Relaxed structures: LaInO3/SrSnO3 on SrSnO3(001)

Each layer is strained to the substrate's lattice, and an alloy is one ordered cell. In a superlattice, the layers' middles were held while the interfaces relaxed.

A superlattice of the two layers (In11La11O72Sn13Sr13), relaxed in r2SCAN:
120
Lattice="5.723 0 0 0 5.723 0 0 0 49.5076" pbc="T T T"
Sn 2.833 2.872 0.029
In 0.026 5.722 0.017
O 4.01 1.246 0.5
O 4.49 4.03 0.506
O 0.562 0.193 2.138
La 5.658 2.606 2.103
O 2.304 3.034 2.093
La 2.906 5.49 2.102
O 3.988 1.141 3.715
O 4.586 4.001 3.71
In 5.706 0.003 4.232
In 2.875 2.866 4.232
O 1.135 1.73 4.719
O 1.728 4.588 4.711
La 2.778 0.261 6.329
O 3.485 2.642 6.336
La 0.081 3.122 6.332
O 5.099 5.505 6.335
O 1.141 1.717 7.928
O 1.721 4.579 7.928
In 0 0 8.442
In 2.861 2.861 8.442
O 4.002 1.144 8.957
O 4.582 4.006 8.957
O 0.623 0.217 10.553
La 5.643 2.6 10.553
O 2.239 3.079 10.553
La 2.941 5.461 10.553
O 4.002 1.144 12.149
O 4.582 4.006 12.149
In 0 0 12.664
In 2.861 2.861 12.664
O 1.141 1.717 13.179
O 1.721 4.579 13.179
La 2.782 0.262 14.774
O 3.484 2.644 14.774
La 0.08 3.123 14.774
O 5.1 5.506 14.774
O 1.143 1.714 16.357
O 1.716 4.578 16.362
In 5.717 0.003 16.883
In 2.863 2.862 16.883
O 3.997 1.143 17.413
O 4.579 4.01 17.422
O 0.61 0.221 18.983
La 5.643 2.606 19.023
O 2.243 3.075 18.977
La 2.927 5.461 19.009
O 3.983 1.133 20.63
O 4.575 3.987 20.675
In 0.008 0.001 21.092
In 2.827 2.848 21.094
O 1.068 1.765 21.529
O 1.664 4.533 21.557
La 0.063 3.114 23.131
Sr 2.804 0.208 23.156
O 3.392 2.753 23.253
O 5.26 5.566 23.259
O 1.211 1.66 24.874
O 1.601 4.463 24.889
Sn 5.701 0.016 25.241
Sn 2.887 2.866 25.239
O 4.096 1.246 25.604
O 4.493 4.102 25.59
O 0.42 0.092 27.253
Sr 5.691 2.706 27.281
O 2.455 2.944 27.257
Sr 2.904 5.559 27.286
O 4.115 1.252 28.997
O 4.476 4.116 28.994
Sn 0.007 0.001 29.282
Sn 2.862 2.86 29.282
O 1.251 1.613 29.578
O 1.618 4.475 29.572
Sr 2.833 0.151 31.313
O 3.248 2.787 31.304
Sr 0.032 3.013 31.312
O 5.34 5.646 31.304
O 1.244 1.616 33.043
O 1.618 4.477 33.043
Sn 0 0 33.329
Sn 2.861 2.861 33.329
O 4.105 1.246 33.614
O 4.479 4.107 33.614
O 0.384 0.076 35.351
Sr 5.692 2.71 35.351
O 2.477 2.938 35.351
Sr 2.893 5.572 35.351
O 4.105 1.246 37.088
O 4.479 4.107 37.088
Sn 0 0 37.373
Sn 2.861 2.861 37.373
O 1.244 1.616 37.659
O 1.618 4.477 37.659
Sr 2.83 0.151 39.396
O 3.246 2.785 39.396
Sr 0.031 3.013 39.396
O 5.339 5.647 39.396
O 1.245 1.613 41.126
O 1.617 4.475 41.127
Sn 2.861 2.86 41.421
Sn 0.002 5.722 41.42
O 4.106 1.244 41.701
O 4.48 4.106 41.7
O 0.392 0.077 43.444
Sr 5.692 2.707 43.436
O 2.47 2.938 43.44
Sr 2.896 5.569 43.439
O 4.476 4.108 45.147
O 4.112 1.258 45.154
Sn 5.719 0.002 45.466
Sn 2.872 2.864 45.466
O 1.256 1.616 45.761
O 1.625 4.474 45.758
Sr 2.832 0.178 47.462
O 3.285 2.761 47.511
Sr 0.043 3.046 47.458
O 5.302 5.613 47.455
O 1.148 1.793 49.275
O 1.803 4.596 49.276
